Relaxed structures from a DFT study of a Si vacancy near the interface of SiO2 on 4H-SiC(11-20)

They can include metastable forms and reference structures, such as a clean host or a free molecule. Learned potentials proposed many of the starting structures, and made any amorphous part.

A periodic cell (C160H8O114Si211, charge -1, net moment 3 μB), relaxed in HSE06:
493
Lattice="10.6618 10.0772 0 -10.6618 10.0772 0 0.455 0.5969 26.1351" pbc="T T T"
C -2.555 12.19 0.538
C 8.104 12.187 0.542
C -4.256 9.523 0.587
C 6.415 9.516 0.62
Si -7.864 10.224 0.635
Si 2.804 10.224 0.633
C -7.837 12.149 0.595
C 2.83 12.149 0.595
Si 4.573 5.182 0.739
C -6.113 7.072 0.669
C 4.551 7.071 0.668
C -0.61 7.217 0.75
Si -4.319 7.62 0.674
Si 6.344 7.616 0.677
Si -2.549 10.281 0.726
Si 8.116 10.282 0.731
Si 4.571 15.263 0.74
Si 1.025 2.632 0.782
C 0.935 4.527 0.793
C -4.329 4.586 0.837
Si -0.74 5.349 0.806
C -9.587 9.512 0.756
C 1.086 9.509 0.756
Si 1.027 12.71 0.781
Si -4.33 12.799 0.784
Si 6.33 12.797 0.785
C 0.937 14.605 0.793
C -4.324 14.67 0.834
Si -0.738 15.426 0.806
C -0.611 17.296 0.753
Si 1.176 7.666 0.902
Si 1.175 17.746 0.907
Si -5.218 10.223 2.149
Si 0.125 0.166 2.233
Si -1.64 2.723 2.151
C -3.387 7.089 2.221
C 7.273 7.105 2.23
Si -1.619 7.771 2.243
C -6.991 9.613 2.195
C 3.675 9.61 2.204
C -1.634 9.657 2.229
C 9.012 9.654 2.239
Si 0.132 10.244 2.228
Si 5.449 10.219 2.171
Si -6.962 12.739 2.199
Si 3.698 12.74 2.196
Si -1.64 12.8 2.151
Si -1.614 17.845 2.247
C 0.118 2.05 2.269
C 3.684 4.547 2.252
C -1.634 4.612 2.283
Si -3.411 5.216 2.322
Si 1.913 5.156 2.303
Si -6.94 7.714 2.263
Si 3.72 7.705 2.26
C -5.202 12.108 2.258
C 0.123 12.128 2.268
C 5.462 12.107 2.269
C 3.684 14.622 2.253
C -1.632 14.694 2.282
Si 1.912 15.236 2.303
Si -3.411 15.296 2.325
C 1.984 7.027 2.383
C 1.985 17.105 2.384
C -4.216 9.552 3.548
C 6.357 9.61 3.731
C -7.872 12.135 3.742
C 2.794 12.13 3.746
C -2.523 12.162 3.724
C 8.133 12.16 3.729
Si 1.015 2.674 3.801
C -4.313 4.565 3.823
C 1.014 4.558 3.827
Si -0.751 5.211 3.817
Si 4.581 5.187 3.795
C -6.049 7.091 3.781
C -0.747 7.112 3.789
C 4.614 7.092 3.782
Si -4.288 7.733 3.774
Si 1.034 7.717 3.831
Si 6.38 7.724 3.773
C -9.639 9.608 3.762
C 1.029 9.606 3.769
Si -7.843 10.246 3.757
Si 2.8 10.239 3.755
Si -2.541 10.274 3.768
Si 8.128 10.267 3.768
Si -4.315 12.725 3.794
Si 1.012 12.752 3.801
Si 6.351 12.755 3.792
C -4.309 14.643 3.817
C 1.017 14.632 3.827
Si -0.75 15.287 3.817
Si 4.578 15.275 3.792
C -0.744 17.188 3.791
Si 1.041 17.797 3.836
C 0.127 2.055 5.331
Si -1.643 2.69 5.297
C -1.644 4.577 5.338
C 3.678 4.572 5.324
Si -3.42 5.209 5.342
Si 1.913 5.201 5.345
C -3.409 7.101 5.312
C 7.256 7.099 5.315
Si -6.949 7.733 5.314
Si -1.644 7.736 5.319
Si 3.7 7.717 5.312
C -7.118 9.563 5.299
C -1.648 9.624 5.301
C 3.69 9.608 5.296
C 9.014 9.621 5.305
Si -10.523 10.24 5.313
Si 0.129 10.242 5.311
Si 5.464 10.239 5.288
C 0.128 12.132 5.33
C 5.463 12.131 5.321
C -5.2 12.273 5.328
Si -6.974 12.735 5.299
Si -1.649 12.767 5.296
Si 3.685 12.757 5.296
C 3.688 14.644 5.324
C -1.642 14.654 5.338
Si -3.422 15.274 5.343
Si 1.913 15.276 5.345
Si -1.636 17.806 5.322
C 1.921 7.098 5.353
C 1.922 17.162 5.355
C -6.075 7.094 6.846
C 4.587 7.096 6.844
Si -4.308 7.738 6.837
Si 6.361 7.722 6.845
C 6.352 9.612 6.834
Si -7.852 10.247 6.838
Si 2.798 10.241 6.837
Si 8.128 10.246 6.842
Si -2.544 10.255 6.832
C -7.873 12.139 6.842
C -2.53 12.145 6.842
C 2.795 12.135 6.836
C 8.125 12.14 6.84
Si 1.019 2.683 6.866
C -4.308 4.571 6.871
C 1.02 4.573 6.876
Si -0.752 5.209 6.864
Si 4.582 5.196 6.854
C -0.748 7.105 6.855
Si 1.026 7.726 6.87
C -9.649 9.616 6.862
C 1.022 9.615 6.852
Si -4.314 12.744 6.858
Si 1.017 12.76 6.865
Si 6.35 12.761 6.857
C 1.023 14.646 6.877
C -4.303 14.654 6.88
Si -0.751 15.285 6.865
Si 4.58 15.283 6.856
C -0.745 17.181 6.858
Si 1.033 17.806 6.869
C -4.238 9.569 6.973
C 0.123 2.064 8.409
Si -1.649 2.688 8.384
C -1.64 4.574 8.394
C 3.689 4.574 8.393
Si -3.415 5.206 8.398
Si 1.916 5.205 8.403
C -3.409 7.092 8.384
C 1.921 7.102 8.4
C 7.254 7.105 8.384
Si -6.963 7.728 8.372
Si -1.641 7.733 8.384
Si 3.696 7.721 8.373
C -6.981 9.613 8.385
C -1.636 9.62 8.382
C 3.685 9.611 8.376
C 9.011 9.618 8.384
Si 0.131 10.248 8.391
Si 5.46 10.243 8.375
Si 10.787 10.248 8.391
Si -5.209 10.25 8.371
C -5.206 12.142 8.404
C 0.128 12.141 8.408
C 5.458 12.137 8.394
Si -6.98 12.76 8.373
Si -1.649 12.765 8.383
Si 3.681 12.761 8.374
C 3.69 14.648 8.392
C -1.638 14.655 8.396
Si -3.414 15.286 8.399
Si 1.917 15.284 8.404
C 1.922 17.179 8.402
Si -1.635 17.806 8.387
Si 1.013 2.688 9.948
C -4.303 4.572 9.935
C 1.029 4.577 9.943
Si -0.745 5.209 9.919
Si 4.586 5.202 9.923
C -6.069 7.097 9.899
C -0.737 7.104 9.918
C 4.593 7.097 9.899
Si -4.295 7.732 9.908
Si 1.032 7.729 9.928
Si 6.367 7.727 9.912
C -9.651 9.622 9.934
C -4.32 9.62 9.932
C 1.017 9.621 9.932
C 6.344 9.617 9.917
Si -7.871 10.242 9.914
Si -2.543 10.246 9.91
Si 2.792 10.241 9.914
Si 8.12 10.247 9.915
C -7.877 12.135 9.905
C -2.543 12.142 9.923
C 2.788 12.134 9.902
C 8.117 12.141 9.924
Si -4.32 12.763 9.936
Si 1.014 12.766 9.948
Si 6.342 12.763 9.935
C -4.301 14.654 9.938
C 1.03 14.653 9.944
Si -0.744 15.286 9.92
Si 4.585 15.282 9.923
C -0.737 17.181 9.921
Si 1.034 17.808 9.929
C -3.381 7.105 11.44
C 7.283 7.105 11.44
Si -6.956 7.715 11.423
Si 3.705 7.713 11.423
C -1.655 9.623 11.45
Si 5.441 10.252 11.449
Si -6.995 12.757 11.43
Si 3.667 12.758 11.429
C 0.108 2.081 11.511
Si -1.661 2.692 11.457
C -1.629 4.579 11.452
C 3.696 4.563 11.459
Si -3.405 5.209 11.46
Si 1.93 5.21 11.472
C 1.931 7.104 11.457
Si -1.611 7.736 11.451
C -6.986 9.604 11.456
C 3.679 9.603 11.452
C 9.006 9.623 11.451
Si -5.22 10.252 11.455
Si 0.119 10.258 11.468
C -5.219 12.145 11.483
C 5.442 12.143 11.478
C 0.11 12.158 11.51
Si -1.661 12.768 11.456
C 3.696 14.64 11.459
C -1.627 14.657 11.454
Si -3.404 15.285 11.461
Si 1.931 15.288 11.474
C 1.931 17.182 11.459
Si -1.61 17.813 11.453
Si 0.119 20.336 11.469
C -6.01 7.037 12.895
C 4.653 7.037 12.894
Si -4.277 7.742 12.947
Si 6.385 7.741 12.946
C -7.93 12.113 12.911
C 2.732 12.113 12.908
C -4.284 4.571 13.015
C 1.081 4.623 13.045
Si -0.712 5.233 12.961
Si 4.598 5.16 12.998
C -0.706 7.115 12.996
Si 1.075 7.746 13.004
C -4.358 9.632 12.99
C 0.999 9.622 13.004
C 6.304 9.631 12.981
Si -7.897 10.233 12.985
Si -2.579 10.228 12.978
Si 2.765 10.233 12.981
Si 8.083 10.229 12.979
C -2.579 12.126 12.99
C 8.082 12.126 12.99
Si -4.334 12.765 13.032
Si 6.328 12.765 13.03
C -4.283 14.649 13.017
C 1.081 14.7 13.046
Si 4.598 15.238 12.998
Si -0.711 15.31 12.962
C -0.706 17.192 12.997
Si 1.075 17.823 13.005
C 0.998 19.699 13.005
Si 1.015 2.725 13.057
Si 1.015 12.802 13.057
Si -1.686 2.735 14.433
Si -6.801 7.687 14.389
Si 3.861 7.686 14.387
Si -7.094 12.675 14.428
Si 3.568 12.675 14.426
Si -1.686 12.811 14.433
C -1.626 4.615 14.47
Si -3.378 5.305 14.488
C -3.4 7.165 14.496
C 2.079 7.211 14.524
C 7.262 7.165 14.495
Si -1.64 7.704 14.515
C -6.948 9.528 14.483
C 3.714 9.528 14.478
C -1.674 9.56 14.459
C 8.987 9.56 14.46
Si 0.034 10.22 14.501
Si 10.695 10.221 14.502
C -1.626 14.692 14.471
Si -3.378 15.383 14.489
C 2.078 17.289 14.527
Si -1.64 17.782 14.516
C 0.058 2.042 14.587
C 3.724 4.502 14.582
Si 1.993 5.331 14.588
Si -5.218 10.226 14.572
Si 5.443 10.226 14.566
C -5.306 12.123 14.562
C 0.059 12.119 14.588
C 5.355 12.123 14.557
C 3.724 14.578 14.582
Si 1.993 15.408 14.589
H -2.168 9.935 15.363
H 8.493 9.936 15.363
H -7.784 12.169 15.63
H 2.877 12.166 15.627
O -5.902 7.274 15.727
O 4.76 7.276 15.725
O 0.961 5.066 15.816
O -0.962 6.927 15.84
O -7.606 9.484 15.79
O -4.464 9.473 15.828
O 3.057 9.485 15.785
O 6.198 9.474 15.821
O 0.961 15.143 15.817
O -0.963 17.004 15.841
O -4.232 5.013 15.85
Si -0.644 5.321 15.899
Si 1.785 8.415 15.947
O 0.561 9.468 15.852
O -5.187 12.775 15.857
O 5.476 12.772 15.853
O -4.232 15.093 15.851
Si -0.645 15.398 15.9
O 0.56 19.546 15.853
O 0.334 2.441 15.974
Si -4.368 7.829 15.963
Si 6.294 7.83 15.961
O -2.206 12.425 15.958
O 8.456 12.426 15.958
O 0.333 12.517 15.976
Si -5.673 14.362 15.978
Si 4.989 14.359 15.977
Si 1.784 18.492 15.95
Si -0.974 2.82 16.929
Si -0.975 12.896 16.93
O -1.056 4.437 17.205
O -1.056 14.513 17.206
O 1.669 7.626 17.341
O 1.663 17.706 17.346
O 4.359 4.603 17.417
O -3.73 7.504 17.424
O 6.932 7.509 17.423
O 4.362 14.673 17.419
O -0.971 2.091 18.334
O -0.977 12.168 18.335
Si 1.722 7.806 18.94
Si -3.507 8.126 18.915
Si 7.154 8.131 18.914
Si 1.718 17.886 18.945
O -2.066 8.875 18.983
O 8.594 8.882 18.983
Si -6.116 14.361 18.98
Si 4.545 14.36 18.982
O -7.373 8.059 19.232
O 3.293 8.056 19.228
O -4.816 9.051 19.156
O 5.846 9.058 19.155
O 0.615 8.923 19.336
O -6.674 12.901 19.291
O 3.994 12.898 19.298
O 0.61 19.001 19.346
O -4.554 14.404 19.36
O 6.105 14.409 19.37
O -6.94 10.449 19.626
O 3.716 10.447 19.627
O 1.393 6.485 19.825
O 1.388 16.564 19.828
Si -1.341 2.135 19.901
O 3.735 5.335 19.871
Si -6.264 9.034 19.867
Si 4.398 9.034 19.865
Si -1.344 12.206 19.903
O 3.727 15.41 19.867
Si -0.834 9.217 19.998
Si -0.839 19.301 20.003
O -3.471 7.078 20.134
O 7.189 7.084 20.134
O -2.892 12.553 20.143
O 7.773 12.559 20.135
O 1.716 1.998 20.269
Si -7.355 11.833 20.258
Si 3.307 11.831 20.261
O 1.718 12.076 20.271
O -0.982 10.75 20.444
O 9.679 10.757 20.447
Si -3.789 13.787 20.647
O -0.485 3.217 20.731
O -0.488 13.289 20.733
Si 6.874 13.786 20.65
Si 2.463 5.718 20.78
Si 2.459 15.795 20.781
Si 0.995 2.994 21.316
O -2.93 4.88 21.334
Si 0.993 13.071 21.317
O -2.928 14.96 21.324
O 1.75 4.416 21.391
O -0.915 8.424 21.393
O -6.08 8.662 21.425
O 4.583 8.663 21.423
O 1.744 14.494 21.393
O -0.932 18.514 21.4
Si -3.489 6.367 21.585
Si -3.489 16.444 21.582
O -6.927 11.873 21.809
O 3.736 11.865 21.813
O -4.85 13.336 21.753
O 5.821 13.317 21.756
O 3.019 6.621 22.006
O 3.02 16.696 22.006
O -5.005 6.382 22.161
O 5.657 6.382 22.158
Si -6.26 7.379 22.392
Si 4.403 7.379 22.389
O -2.547 7.027 22.715
Si -5.647 12.299 22.677
Si 5.014 12.292 22.684
O -2.551 17.101 22.717
O 1.015 2.326 22.797
Si -1.659 8.369 22.819
O 1.017 12.403 22.798
Si -1.67 18.446 22.828
O -4.732 11.025 22.98
O 5.916 11.015 23.013
O -2.646 9.601 23.118
O 7.996 9.59 23.148
O -6.274 7.885 23.918
O 4.393 7.887 23.916
Si -3.448 10.75 23.924
O -0.526 8.284 23.976
Si 7.205 10.747 23.952
O -2.565 12.11 23.951
O 8.092 12.104 23.96
O -6.122 12.986 24.044
O 4.54 12.992 24.045
O -0.532 18.36 23.979
O -0.616 3.774 24.075
O -0.612 13.854 24.076
Si 0.864 3.142 24.184
Si 0.865 13.218 24.184
O 2.232 4.021 24.361
O 2.232 14.1 24.362
O -3.063 4.555 24.464
O -3.058 14.638 24.46
Si -2.008 3.304 24.781
Si -2.007 13.383 24.78
Si 3.645 3.66 25.143
Si 3.645 13.742 25.143
Si -6.704 8.344 25.396
Si 3.961 8.342 25.394
Si -0.359 8.976 25.423
O -4.17 10.447 25.362
O 6.486 10.47 25.403
Si -0.361 19.051 25.424
Si -2.894 5.784 25.537
O -3.219 7.4 25.479
O 7.45 7.405 25.484
O -6.794 9.98 25.494
O 3.877 9.979 25.496
O -1.512 10.108 25.536
O 9.144 10.103 25.545
Si -2.889 15.863 25.536
O 0.961 20.028 25.549
O 0.768 2.451 25.646
O 4.324 5.086 25.552
O 0.968 9.949 25.551
O 0.773 12.527 25.646
O 4.323 15.165 25.554
O -1.286 5.637 25.709
O 2.474 7.739 25.718
H -4.635 12.964 25.743
O -1.281 15.72 25.706
O 2.47 17.818 25.721
H 6.015 12.956 25.754
H 1.916 5.523 26.059
H 1.917 15.605 26.06

A periodic cell (C160H8O114Si211, charge -2, net moment 2 μB), relaxed in HSE06:
493
Lattice="10.6618 10.0772 0 -10.6618 10.0772 0 0.455 0.5969 26.1351" pbc="T T T"
C -2.554 12.187 0.536
C 8.105 12.185 0.543
C -4.271 9.528 0.569
C 6.416 9.514 0.623
Si -7.858 10.22 0.639
Si 2.808 10.223 0.633
C -7.837 12.147 0.595
C 2.832 12.148 0.597
Si 4.575 5.178 0.741
C -6.112 7.071 0.671
C 4.553 7.069 0.669
C -0.607 7.214 0.747
Si -4.315 7.627 0.68
Si 6.346 7.614 0.679
Si -2.559 10.27 0.73
Si 8.117 10.281 0.734
Si 4.573 15.265 0.744
Si 1.027 2.63 0.785
C 0.935 4.525 0.794
C -4.33 4.58 0.838
Si -0.741 5.348 0.809
C -9.585 9.511 0.755
C 1.095 9.508 0.755
Si 1.028 12.709 0.787
Si -4.33 12.792 0.785
Si 6.329 12.795 0.788
C 0.938 14.604 0.794
C -4.322 14.667 0.834
Si -0.737 15.423 0.81
C -0.61 17.294 0.754
Si 1.176 7.665 0.901
Si 1.178 17.745 0.908
Si 0.127 0.163 2.234
Si -1.638 2.723 2.155
C -3.383 7.075 2.215
C 7.273 7.102 2.232
Si -1.626 7.774 2.241
C -6.991 9.612 2.191
C 3.676 9.609 2.205
C -1.62 9.658 2.219
C 9.013 9.652 2.24
Si -5.193 10.205 2.17
Si 0.131 10.239 2.225
Si 5.448 10.219 2.175
Si -6.955 12.734 2.198
Si 3.699 12.741 2.2
Si -1.643 12.791 2.154
Si -1.613 17.842 2.249
C 0.119 2.047 2.27
C 3.683 4.545 2.252
C -1.631 4.606 2.284
Si -3.408 5.219 2.322
Si 1.912 5.155 2.304
Si -6.937 7.717 2.267
Si 3.719 7.704 2.262
C -5.204 12.107 2.25
C 0.126 12.126 2.269
C 5.462 12.105 2.272
C 3.685 14.621 2.255
C -1.632 14.69 2.282
Si 1.914 15.235 2.306
Si -3.41 15.291 2.328
C 1.984 7.026 2.383
C 1.984 17.104 2.385
C -4.251 9.582 3.559
C 6.357 9.608 3.733
Si -7.839 10.243 3.748
Si -2.594 10.247 3.747
C -7.871 12.133 3.743
C 2.794 12.13 3.748
C -2.524 12.154 3.719
C 8.133 12.158 3.73
Si 1.016 2.673 3.803
C -4.312 4.565 3.824
C 1.013 4.556 3.828
Si -0.754 5.214 3.817
Si 4.582 5.183 3.795
C -6.045 7.095 3.778
C -0.749 7.112 3.788
C 4.614 7.091 3.783
Si 1.028 7.718 3.831
Si 6.38 7.722 3.775
Si -4.286 7.797 3.757
C -9.64 9.607 3.764
C 1.028 9.606 3.77
Si 2.796 10.238 3.757
Si 8.128 10.267 3.77
Si -4.313 12.708 3.785
Si 1.01 12.748 3.803
Si 6.352 12.759 3.794
C -4.31 14.638 3.819
C 1.017 14.629 3.828
Si -0.751 15.282 3.819
Si 4.584 15.284 3.792
C -0.744 17.186 3.793
Si 1.042 17.795 3.837
C 0.127 2.055 5.333
Si -1.645 2.695 5.298
C -1.648 4.58 5.338
C 3.675 4.575 5.325
Si -3.425 5.23 5.34
Si 1.91 5.203 5.345
C -3.419 7.116 5.308
C 7.255 7.096 5.317
Si -6.942 7.725 5.313
Si -1.657 7.745 5.316
Si 3.697 7.716 5.312
C -7.153 9.551 5.305
C -1.664 9.626 5.296
C 3.689 9.607 5.296
C 9.014 9.619 5.307
Si -10.522 10.239 5.315
Si 0.108 10.238 5.308
Si 5.462 10.239 5.289
C 0.125 12.13 5.33
C 5.463 12.131 5.322
C -5.205 12.311 5.333
Si -6.983 12.741 5.301
Si -1.657 12.753 5.293
Si 3.685 12.76 5.296
C -1.644 14.649 5.338
C 3.689 14.646 5.324
Si -3.423 15.268 5.343
Si 1.914 15.274 5.346
Si -1.637 17.804 5.323
C 1.919 7.098 5.353
C 1.921 17.16 5.356
C -6.074 7.097 6.849
C 4.586 7.096 6.845
Si 6.36 7.72 6.845
Si -4.311 7.793 6.835
C 1.017 9.615 6.85
C 6.351 9.611 6.834
Si -2.593 10.238 6.831
Si 2.792 10.241 6.834
Si 8.127 10.247 6.842
C -7.874 12.137 6.847
C -2.533 12.141 6.844
C 2.794 12.135 6.835
C 8.125 12.14 6.841
Si 1.018 2.683 6.868
C -4.308 4.573 6.87
C 1.018 4.573 6.877
Si -0.756 5.214 6.862
Si 4.582 5.195 6.855
C -0.752 7.107 6.854
Si 1.02 7.728 6.868
C -9.652 9.615 6.867
Si -7.851 10.245 6.852
Si -4.312 12.737 6.869
Si 1.013 12.757 6.863
Si 6.35 12.767 6.855
C 1.022 14.644 6.878
C -4.304 14.654 6.884
Si -0.752 15.28 6.863
Si 4.584 15.291 6.856
C -0.746 17.179 6.859
Si 1.034 17.804 6.87
C -4.278 9.6 6.951
C 0.122 2.063 8.411
Si -1.65 2.69 8.383
C -1.642 4.574 8.394
C 3.688 4.572 8.394
Si -3.416 5.215 8.395
Si 1.915 5.205 8.402
C -3.412 7.092 8.383
C 1.919 7.102 8.399
C 7.253 7.104 8.385
Si -6.961 7.731 8.37
Si -1.648 7.738 8.381
Si 3.694 7.721 8.372
C -6.98 9.613 8.394
C -1.635 9.623 8.383
C 3.684 9.611 8.376
C 9.009 9.617 8.385
Si -5.186 10.235 8.358
Si 0.123 10.245 8.389
Si 5.458 10.244 8.373
Si 10.786 10.247 8.393
C -5.207 12.14 8.413
C 0.127 12.14 8.409
C 5.458 12.138 8.394
Si -6.975 12.756 8.376
Si -1.653 12.758 8.378
Si 3.68 12.762 8.371
C 3.69 14.649 8.392
C -1.639 14.653 8.398
Si -3.414 15.284 8.399
Si 1.917 15.284 8.402
C 1.921 17.178 8.404
Si -1.636 17.805 8.386
Si 1.013 2.688 9.948
C -4.304 4.572 9.935
C 1.027 4.576 9.944
Si -0.747 5.211 9.916
Si 4.585 5.201 9.921
C -6.07 7.098 9.901
C -0.739 7.104 9.919
C 4.592 7.097 9.899
Si -4.293 7.737 9.904
Si 1.029 7.731 9.926
Si 6.366 7.727 9.91
C -9.652 9.622 9.937
C 1.018 9.622 9.933
C 6.343 9.617 9.917
Si -7.868 10.24 9.916
Si -2.548 10.24 9.906
Si 2.79 10.241 9.912
Si 8.119 10.247 9.914
C -7.878 12.135 9.909
C -2.545 12.141 9.925
C 2.787 12.134 9.902
C 8.116 12.141 9.924
Si -4.322 12.759 9.937
Si 1.012 12.765 9.945
Si 6.341 12.765 9.933
C -4.301 14.653 9.941
C 1.03 14.653 9.945
Si -0.745 15.284 9.918
Si 4.585 15.284 9.921
C -0.737 17.181 9.922
Si 1.034 17.807 9.928
C -4.325 9.622 9.952
C -3.381 7.105 11.443
C 7.282 7.105 11.441
Si -6.955 7.716 11.421
Si -1.613 7.737 11.449
Si 3.704 7.713 11.421
Si 5.44 10.252 11.447
Si -6.995 12.755 11.431
Si 3.666 12.758 11.427
C 0.107 2.081 11.512
Si -1.662 2.693 11.456
C -1.629 4.579 11.452
C 3.695 4.562 11.46
Si -3.406 5.211 11.457
Si 1.929 5.21 11.47
C 1.931 7.104 11.457
C -6.987 9.604 11.463
C -1.655 9.623 11.453
C 3.679 9.603 11.452
C 9.005 9.623 11.451
Si -5.219 10.25 11.461
Si 0.117 10.257 11.466
C -5.221 12.145 11.489
C 5.441 12.143 11.478
C 0.109 12.158 11.511
Si -1.663 12.766 11.453
C 3.696 14.64 11.46
C -1.628 14.656 11.454
Si -3.405 15.284 11.46
Si 1.93 15.288 11.472
C 1.931 17.182 11.46
Si -1.61 17.813 11.452
Si 0.119 20.336 11.469
C -6.011 7.038 12.897
C 4.652 7.037 12.893
Si -4.277 7.744 12.946
Si 6.385 7.741 12.944
C -7.931 12.113 12.914
C 2.731 12.112 12.908
C -4.284 4.571 13.015
C 1.08 4.623 13.045
Si -0.713 5.233 12.958
Si 4.598 5.159 12.996
C -0.706 7.114 12.997
Si 1.073 7.746 13.001
C -4.359 9.633 13.001
C 0.999 9.622 13.005
C 6.304 9.632 12.981
Si -7.897 10.233 12.987
Si -2.58 10.227 12.979
Si 2.764 10.233 12.979
Si 8.082 10.229 12.977
C -2.58 12.125 12.992
C 8.081 12.126 12.99
Si -4.335 12.764 13.034
Si 6.327 12.766 13.028
C -4.284 14.649 13.018
C 1.08 14.7 13.047
Si 4.598 15.239 12.996
Si -0.712 15.309 12.96
C -0.706 17.192 12.998
Si 1.075 17.823 13.004
C 0.997 19.699 13.008
Si 1.014 2.725 13.056
Si 1.013 12.801 13.055
Si -1.687 2.735 14.432
Si -6.801 7.688 14.389
Si 3.861 7.686 14.385
Si -7.094 12.676 14.429
Si 3.567 12.675 14.424
Si -1.687 12.811 14.432
C -1.627 4.614 14.469
Si -3.379 5.306 14.487
C -3.401 7.165 14.498
C 2.079 7.211 14.524
C 7.262 7.166 14.495
Si -1.641 7.704 14.514
C -6.949 9.529 14.487
C 3.715 9.528 14.476
C -1.674 9.56 14.461
C 8.985 9.56 14.46
Si 0.034 10.219 14.501
Si 10.694 10.22 14.501
C -1.627 14.692 14.471
Si -3.378 15.383 14.488
C 2.077 17.289 14.528
Si -1.64 17.782 14.514
C 0.056 2.042 14.587
C 3.724 4.503 14.582
Si 1.992 5.331 14.585
Si -5.217 10.226 14.578
Si 5.443 10.226 14.563
C -5.307 12.124 14.566
C 0.058 12.119 14.589
C 5.354 12.123 14.556
C 3.723 14.578 14.582
Si 1.992 15.408 14.587
H -2.167 9.934 15.365
H 8.491 9.936 15.362
H -7.783 12.172 15.633
H 2.878 12.166 15.626
O -5.903 7.273 15.729
O 4.759 7.277 15.725
O 0.961 5.067 15.815
O -0.962 6.927 15.841
O -7.607 9.483 15.795
O -4.468 9.473 15.838
O 3.057 9.486 15.784
O 6.197 9.476 15.82
O 0.961 15.144 15.817
O -0.964 17.005 15.842
O -4.232 5.012 15.851
Si -0.645 5.321 15.896
Si 1.786 8.415 15.944
O 0.562 9.469 15.854
O -5.187 12.778 15.861
O 5.476 12.771 15.853
O -4.233 15.095 15.852
Si -0.645 15.398 15.898
Si 1.782 18.492 15.95
O 0.558 19.546 15.854
O 0.333 2.441 15.975
Si -4.369 7.828 15.964
Si 6.294 7.832 15.959
O -2.208 12.427 15.959
O 8.455 12.427 15.959
O 0.332 12.517 15.979
Si -5.674 14.364 15.976
Si 4.989 14.358 15.975
Si -0.975 2.821 16.927
Si -0.977 12.898 16.93
O -1.055 4.438 17.204
O -1.056 14.515 17.206
O 1.673 7.625 17.339
O 1.66 17.707 17.347
O 4.36 4.607 17.417
O -3.73 7.501 17.426
O 6.932 7.514 17.423
O 4.363 14.67 17.419
O -0.974 2.093 18.334
O -0.983 12.171 18.337
Si 1.727 7.806 18.937
Si -3.506 8.124 18.915
Si 7.155 8.134 18.913
Si 1.719 17.888 18.945
O -2.064 8.873 18.982
O 8.596 8.884 18.985
Si -6.113 14.362 18.978
Si 4.547 14.36 18.982
O -7.372 8.063 19.23
O 3.298 8.058 19.225
O -4.813 9.052 19.158
O 5.849 9.062 19.157
O 0.619 8.923 19.33
O -6.677 12.904 19.288
O 3.996 12.899 19.301
O 0.612 19.004 19.347
O -4.55 14.398 19.354
O 6.106 14.409 19.371
O 3.716 10.448 19.627
O -6.935 10.452 19.626
O 1.399 6.485 19.822
O 1.39 16.567 19.829
Si -1.34 2.138 19.901
O 3.742 5.337 19.872
Si -6.261 9.036 19.869
Si 4.4 9.036 19.866
Si -1.345 12.205 19.906
O 3.727 15.411 19.864
Si -0.829 9.214 19.997
Si -0.837 19.303 20.005
O -3.47 7.076 20.133
O 7.189 7.084 20.131
O 7.774 12.562 20.139
O -2.893 12.551 20.153
O 1.717 1.996 20.27
Si -7.354 11.835 20.258
Si 3.31 11.832 20.266
O 1.721 12.076 20.275
O -0.979 10.747 20.441
O 9.68 10.76 20.447
Si -3.79 13.788 20.648
O -0.481 3.22 20.728
O -0.486 13.286 20.734
Si 6.874 13.788 20.654
Si 2.468 5.719 20.779
Si 2.461 15.797 20.781
Si 0.998 2.994 21.318
O -2.929 4.882 21.335
Si 0.994 13.07 21.322
O -2.926 14.963 21.319
O 1.754 4.416 21.386
O -0.901 8.416 21.388
O -6.081 8.662 21.426
O 4.584 8.664 21.424
O 1.745 14.495 21.389
O -0.928 18.517 21.401
Si -3.486 6.37 21.588
Si -3.488 16.447 21.581
O -4.86 13.352 21.749
O -6.926 11.876 21.808
O 3.741 11.861 21.816
O 5.819 13.319 21.756
O 3.022 6.623 22.005
O 3.022 16.696 22.006
O -5.003 6.385 22.16
O 5.659 6.384 22.155
Si -6.259 7.38 22.397
Si 4.405 7.381 22.393
O -2.542 7.032 22.71
Si -5.642 12.302 22.675
Si 5.017 12.294 22.69
O -2.549 17.104 22.713
O 1.015 2.328 22.796
Si -1.648 8.372 22.816
O 1.021 12.405 22.8
Si -1.668 18.449 22.831
O -4.715 11.033 22.951
O 5.924 11.02 23.015
O -2.631 9.612 23.088
O 7.998 9.594 23.145
O -6.276 7.885 23.919
O 4.396 7.887 23.917
Si -3.438 10.75 23.909
O -2.561 12.115 23.941
O -0.521 8.286 23.974
Si 7.212 10.75 23.957
O 8.099 12.107 23.962
O -6.12 12.979 24.045
O 4.539 12.995 24.046
O -0.53 18.361 23.98
O -0.614 3.775 24.073
O -0.61 13.853 24.078
Si 0.866 3.143 24.187
Si 0.868 13.221 24.189
O 2.238 4.017 24.357
O 2.236 14.101 24.36
O -3.061 4.556 24.464
O -3.052 14.64 24.458
Si -2.005 3.309 24.787
Si -2.005 13.38 24.786
Si 3.649 3.655 25.148
Si 3.646 13.744 25.149
O -4.167 10.426 25.326
Si -6.701 8.344 25.403
Si 3.964 8.341 25.399
Si -0.361 8.978 25.426
O 6.49 10.469 25.404
Si -0.36 19.05 25.429
Si -2.897 5.785 25.543
O -3.227 7.396 25.474
O 7.452 7.405 25.484
O -6.796 9.98 25.489
O 3.886 9.978 25.495
O -1.516 10.107 25.527
O 9.141 10.1 25.545
Si -2.887 15.861 25.54
O 0.957 20.03 25.55
O 0.767 2.453 25.647
O 4.327 5.082 25.551
O 0.968 9.948 25.551
O 0.779 12.526 25.647
O 4.324 15.167 25.555
O -1.288 5.632 25.712
O 2.478 7.737 25.717
H -4.629 12.966 25.735
O -1.278 15.722 25.706
O 2.469 17.819 25.719
H 6.017 12.947 25.757
H 1.917 5.522 26.061
H 1.919 15.605 26.061
